Relaxed crystal structures

KCuNiF6 (P42/mmc), relaxed in r2SCAN+U:
{"group": "P4_2/mmc", "cell": {"a": 5.494, "c": 7.724}, "sites": [["K", "2c", 0, 0.5, 0], ["Ni", "2e", 0, 0, 0.25], ["Cu", "2f", 0.5, 0.5, 0.25], ["F", "2a", 0, 0, 0], ["F", "2b", 0.5, 0.5, 0], ["F", "8n", 0.2565, 0.2565, 0.25]]}

KCuNiF6 (R-3m), relaxed in r2SCAN+U:
{"group": "R-3m", "cell": {"a": 5.486, "c": 26.816}, "sites": [["K", "6c", 0, 0, 0.2529], ["Ni", "6c", 0, 0, 0.3753], ["Cu", "6c", 0, 0, 0.1255], ["F", "9e", 0.5, 0, 0], ["F", "9d", 0.5, 0, 0.5], ["F", "18h", 0.503, 0.497, 0.2477]]}

KNiFeF6 (R-3m), relaxed in r2SCAN+U:
{"group": "R-3m", "cell": {"a": 5.579, "c": 27.373}, "sites": [["K", "6c", 0, 0, 0.2563], ["Ni", "6c", 0, 0, 0.3744], ["Fe", "6c", 0, 0, 0.1242], ["F", "9e", 0.5, 0, 0], ["F", "9d", 0.5, 0, 0.5], ["F", "18h", 0.5019, 0.4981, 0.2473]]}

KCuNiF6 (R-3m), relaxed in r2SCAN+U:
{"group": "R-3m", "cell": {"a": 5.478, "c": 26.899}, "sites": [["K", "3a", 0, 0, 0], ["K", "3b", 0, 0, 0.5], ["Ni", "6c", 0, 0, 0.3749], ["Cu", "6c", 0, 0, 0.1251], ["F", "9e", 0.5, 0, 0], ["F", "9d", 0.5, 0, 0.5], ["F", "18h", 0.5029, 0.4971, 0.2479]]}

NaCuNiF6 (P42/m), relaxed in r2SCAN+U:
{"group": "P4_2/m", "cell": {"a": 5.309, "c": 7.698}, "sites": [["Na", "2c", 0, 0.5, 0], ["Ni", "2e", 0, 0, 0.25], ["Cu", "2f", 0.5, 0.5, 0.25], ["F", "2a", 0, 0, 0], ["F", "2b", 0.5, 0.5, 0], ["F", "8k", 0.3154, 0.1978, 0.256]]}

KNiFeF6 (P42/mmc), relaxed in r2SCAN:
{"group": "P4_2/mmc", "cell": {"a": 5.559, "c": 7.876}, "sites": [["K", "2c", 0, 0.5, 0], ["Ni", "2e", 0, 0, 0.25], ["Fe", "2f", 0.5, 0.5, 0.25], ["F", "2a", 0, 0, 0], ["F", "2b", 0.5, 0.5, 0], ["F", "8n", 0.2561, 0.2561, 0.25]]}
